Relaxed structures: Fm-3m NbN(100) on R-3 Te4O9(0001)

15 cells of NbN(100) on 2 of Te4O9(0001), with [011] along [11-20]; the film is strained by +3.4% and −0.5% in the plane and −0.2% along its normal. The learned potential PET-MAD placed the film on the substrate, for up to three pairs of terminations. DFT then relaxed up to 6 Å on each side of the interface, with the rest of the substrate held and the rest of the film rigid, and the same atoms of each slab alone.

The strained slab of Fm-3m NbN(100) alone (90 N and 90 Nb atoms), relaxed in r2SCAN+rVV10:
180
Lattice="9.2981 0 0 0 16.1047 0 0 0 25.6" pbc="T T F"
N 0.95 15.296 7.122
N 7.125 2.374 7.188
N 0.939 2.462 7.178
N 4.038 5.639 7.233
N 7.143 5.636 7.172
N 4.025 8.834 7.175
N 0.938 8.897 7.213
N 7.172 8.86 7.204
N 0.987 12.121 7.179
N 4.077 12.112 7.217
N 7.187 15.272 7.161
N 4.064 15.351 7.207
N 4.048 2.35 7.303
N 0.955 5.605 7.308
N 7.152 12.087 7.257
Nb 5.694 0.699 7.495
Nb 2.376 0.81 7.496
Nb 8.732 0.813 7.51
Nb 2.597 4.013 7.529
Nb 5.57 4.049 7.516
Nb 8.623 3.965 7.485
Nb 5.639 7.243 7.487
Nb 2.427 7.313 7.511
Nb 8.725 7.276 7.504
Nb 5.576 10.417 7.509
Nb 8.732 10.539 7.517
Nb 2.532 10.554 7.501
Nb 5.616 13.699 7.526
Nb 8.747 13.733 7.484
Nb 2.537 13.773 7.515
Nb 7.043 5.468 9.429
Nb 4.098 8.799 9.448
Nb 1.096 15.188 9.442
N 5.586 0.822 9.543
Nb 0.854 2.275 9.477
Nb 7.311 2.301 9.478
Nb 3.964 2.446 9.523
Nb 4.055 5.39 9.499
Nb 0.902 5.719 9.544
Nb 0.92 8.556 9.455
Nb 7.004 8.739 9.464
Nb 3.987 11.82 9.454
Nb 0.871 11.945 9.469
Nb 7.303 11.971 9.504
Nb 4.141 15.175 9.498
Nb 7.017 15.155 9.46
N 8.708 0.533 9.566
N 2.564 0.733 9.568
N 5.662 3.784 9.602
N 2.314 3.983 9.556
N 8.743 4.013 9.563
N 2.633 7.114 9.576
N 5.524 7.062 9.562
N 8.499 7.138 9.565
N 8.707 10.219 9.562
N 2.394 10.264 9.561
N 5.645 10.451 9.611
N 5.582 13.425 9.577
N 2.55 13.507 9.584
N 8.725 13.694 9.555
N 1.039 15.368 11.647
Nb 8.611 0.775 11.749
N 4.197 2.301 11.711
N 0.862 2.433 11.681
N 7.201 2.501 11.673
Nb 2.596 3.887 11.71
N 1.144 5.582 11.727
N 4.02 5.648 11.69
N 7 5.638 11.658
Nb 8.711 6.96 11.735
N 0.843 8.746 11.688
N 7.202 8.736 11.694
N 4.133 8.972 11.661
N 1.012 11.986 11.692
N 4.045 11.955 11.691
N 7.208 12.222 11.694
N 7.192 15.137 11.682
N 4.067 15.395 11.684
Nb 5.814 0.78 11.783
Nb 2.491 0.948 11.805
Nb 5.539 4.035 11.782
Nb 8.691 4.186 11.802
Nb 2.584 7.35 11.801
Nb 5.502 7.335 11.778
Nb 2.474 10.269 11.752
Nb 5.808 10.525 11.807
Nb 8.597 10.473 11.751
Nb 2.586 13.709 11.782
Nb 5.488 13.691 11.763
Nb 8.915 13.712 11.813
N 2.496 0.568 13.89
N 5.595 0.568 13.89
N 8.695 0.568 13.89
Nb 0.946 2.178 13.89
Nb 4.046 2.178 13.89
Nb 7.145 2.178 13.89
N 2.496 3.789 13.89
N 5.595 3.789 13.89
N 8.695 3.789 13.89
Nb 0.946 5.399 13.89
Nb 4.046 5.399 13.89
Nb 7.145 5.399 13.89
N 2.496 7.01 13.89
N 5.595 7.01 13.89
N 8.695 7.01 13.89
Nb 0.946 8.62 13.89
Nb 4.046 8.62 13.89
Nb 7.145 8.62 13.89
N 2.496 10.23 13.89
N 5.595 10.23 13.89
N 8.695 10.23 13.89
Nb 0.946 11.841 13.89
Nb 4.046 11.841 13.89
Nb 7.145 11.841 13.89
N 2.496 13.451 13.89
N 5.595 13.451 13.89
N 8.695 13.451 13.89
Nb 0.946 15.062 13.89
Nb 4.046 15.062 13.89
Nb 7.145 15.062 13.89
N 0.95 2.187 16.047
N 4.05 2.187 16.047
N 7.149 2.187 16.047
N 0.95 5.407 16.047
N 4.05 5.407 16.047
N 7.149 5.407 16.047
N 0.95 8.629 16.047
N 4.05 8.629 16.047
N 7.149 8.629 16.047
N 0.95 11.849 16.047
N 4.05 11.849 16.047
N 7.149 11.849 16.047
N 0.95 15.07 16.047
N 4.05 15.07 16.047
N 7.149 15.07 16.047
Nb 2.499 0.574 16.214
Nb 5.598 0.574 16.214
Nb 8.698 0.574 16.214
Nb 2.499 3.796 16.214
Nb 5.598 3.796 16.214
Nb 8.698 3.796 16.214
Nb 2.499 7.016 16.214
Nb 5.598 7.016 16.214
Nb 8.698 7.016 16.214
Nb 2.499 10.237 16.214
Nb 5.598 10.237 16.214
Nb 8.698 10.237 16.214
Nb 2.499 13.458 16.214
Nb 5.598 13.458 16.214
Nb 8.698 13.458 16.214
Nb 0.953 2.183 18.135
Nb 4.052 2.183 18.135
Nb 7.152 2.183 18.135
Nb 0.953 5.404 18.135
Nb 4.052 5.404 18.135
Nb 7.152 5.404 18.135
Nb 0.953 8.625 18.135
Nb 4.052 8.625 18.135
Nb 7.152 8.625 18.135
Nb 0.953 11.846 18.135
Nb 4.052 11.846 18.135
Nb 7.152 11.846 18.135
Nb 0.953 15.067 18.135
Nb 4.052 15.067 18.135
Nb 7.152 15.067 18.135
N 2.505 0.574 18.401
N 5.604 0.574 18.401
N 8.704 0.574 18.401
N 2.505 3.795 18.401
N 5.604 3.795 18.401
N 8.704 3.795 18.401
N 2.505 7.016 18.401
N 5.604 7.016 18.401
N 8.704 7.016 18.401
N 2.505 10.237 18.401
N 5.604 10.237 18.401
N 8.704 10.237 18.401
N 2.505 13.458 18.401
N 5.604 13.458 18.401
N 8.704 13.458 18.401
